Relaxed crystal structures

CuCoMnF6 (P1), relaxed in r2SCAN+U:
{"group": "P1", "cell": {"a": 7.652, "b": 3.27, "c": 4.638, "alpha": 92.38, "beta": 99.02, "gamma": 75.03}, "sites": [["Cu", "1a", 0, 0, 0], ["Mn", "1a", 0.3278, 0.3565, 0.5625], ["Co", "1a", 0.6867, 0.6363, 0.4383], ["F", "1a", 0.1795, 0.9356, 0.347], ["F", "1a", 0.8288, 0.0638, 0.643], ["F", "1a", 0.1468, 0.4934, 0.8565], ["F", "1a", 0.8594, 0.5134, 0.1474], ["F", "1a", 0.4962, 0.7651, 0.7181], ["F", "1a", 0.5327, 0.2201, 0.2765]]}
